Relaxed structures: Fm-3m TiN(100) on P4/mmm NbIr(101)

5 cells of TiN(100) on 3 of NbIr(101), with [011] along [010]; the film is strained by −3.8% and −4.7% in the plane and +1.6% along its normal. The learned potential PET-MAD placed the film on the substrate, for up to three pairs of terminations. DFT then relaxed up to 6 Å on each side of the interface, with the rest of the substrate held and the rest of the film rigid, and the same atoms of each slab alone.

The strained slab of Fm-3m TiN(100) alone (30 N and 30 Ti atoms), relaxed in r2SCAN+rVV10:
60
Lattice="2.8529 0 0 0 14.3923 0 0 0 24" pbc="T T F"
N 0.002 2.659 6.549
N 0.002 5.537 6.549
N 0.002 8.416 6.549
N 0.002 11.294 6.549
N 0.002 14.173 6.549
Ti 1.428 1.22 6.768
Ti 1.428 4.098 6.768
Ti 1.428 6.977 6.768
Ti 1.428 9.855 6.768
Ti 1.428 12.734 6.768
N 1.428 1.22 8.763
Ti 0.002 2.659 8.826
N 1.428 4.098 8.763
Ti 0.002 5.537 8.826
N 1.428 6.977 8.763
Ti 0.002 8.416 8.826
N 1.428 9.855 8.763
Ti 0.002 11.294 8.826
N 1.428 12.734 8.763
Ti 0.002 14.173 8.826
Ti 1.429 1.22 10.87
Ti 1.428 4.098 10.87
Ti 1.428 6.977 10.87
Ti 1.428 9.855 10.87
Ti 1.428 12.734 10.87
N 0.002 2.659 10.961
N 0.002 5.537 10.962
N 0.002 8.416 10.962
N 0.002 11.294 10.962
N 0.002 14.173 10.962
N 1.429 1.219 13.06
Ti 0.002 2.66 13.09
N 1.429 4.098 13.06
Ti 0.002 5.538 13.09
N 1.429 6.976 13.06
Ti 0.002 8.416 13.09
N 1.429 9.854 13.06
Ti 0.002 11.295 13.09
N 1.429 12.733 13.06
Ti 0.002 14.173 13.09
Ti 1.426 1.219 15.198
N 0.001 2.658 15.219
Ti 1.426 4.097 15.198
N 0.001 5.536 15.219
Ti 1.426 6.976 15.198
N 0.001 8.415 15.219
Ti 1.426 9.854 15.198
N 0.001 11.293 15.219
Ti 1.426 12.733 15.198
N 0.001 14.172 15.219
Ti 0.001 2.658 17.241
Ti 0.001 5.536 17.241
Ti 0.001 8.415 17.241
Ti 0.001 11.293 17.241
Ti 0.001 14.172 17.241
N 1.428 1.22 17.473
N 1.428 4.099 17.473
N 1.428 6.977 17.473
N 1.428 9.855 17.473
N 1.428 12.734 17.473
